Relaxed surfaces of InGaCoO4 (P2/m)

Miller indices refer to the conventional cell with roughly a = 5.7 Å, b = 3.3 Å, c = 8.8 Å, beta = 102.6°. A slab's termination, or an adsorbate's site, needn't be the most stable one. Unless it was free, the lattice is the bulk crystal's, which may come from another functional.

A (001) slab (8 Co, 8 Ga, 8 In and 32 O atoms), relaxed in r2SCAN:
56
Lattice="5.7943 0 0 0 6.5902 0 0 0 29.57" pbc="T T F"
O 1.913 0 7.128
O 1.913 3.295 7.128
O 5.012 1.648 7.155
O 5.012 4.943 7.155
Ga 0.105 0 7.517
Co 2.946 1.648 7.497
Ga 0.105 3.295 7.517
Co 2.946 4.943 7.497
O 0.064 0 9.429
O 0.064 3.295 9.429
O 3.023 1.648 9.485
O 3.023 4.943 9.485
In 2.029 0 10.496
In 4.913 1.648 10.544
In 2.029 3.295 10.496
In 4.913 4.943 10.544
O 1.049 1.648 11.524
O 1.049 4.943 11.524
O 3.955 0 11.648
O 3.955 3.295 11.648
Co 1.087 1.648 13.498
Co 1.087 4.943 13.498
Ga 3.974 0 13.59
Ga 3.974 3.295 13.59
O 4.888 1.648 13.796
O 4.888 4.943 13.796
O 2.112 0 13.879
O 2.112 3.295 13.879
O 3.955 0 15.691
O 3.955 3.295 15.691
O 1.18 1.648 15.774
O 1.18 4.943 15.774
Ga 2.094 0 15.98
Ga 2.094 3.295 15.98
Co 4.98 1.648 16.072
Co 4.98 4.943 16.072
O 2.112 0 17.922
O 2.112 3.295 17.922
O 5.019 1.648 18.046
O 5.019 4.943 18.046
In 1.154 1.648 19.026
In 1.154 4.943 19.026
In 4.039 0 19.074
In 4.039 3.295 19.074
O 0.21 0 20.141
O 3.045 1.648 20.085
O 0.21 3.295 20.141
O 3.045 4.943 20.085
Ga 0.168 0 22.053
Co 3.121 1.648 22.073
Ga 0.168 3.295 22.053
Co 3.121 4.943 22.073
O 4.155 0 22.442
O 1.055 1.648 22.415
O 4.155 3.295 22.442
O 1.055 4.943 22.415
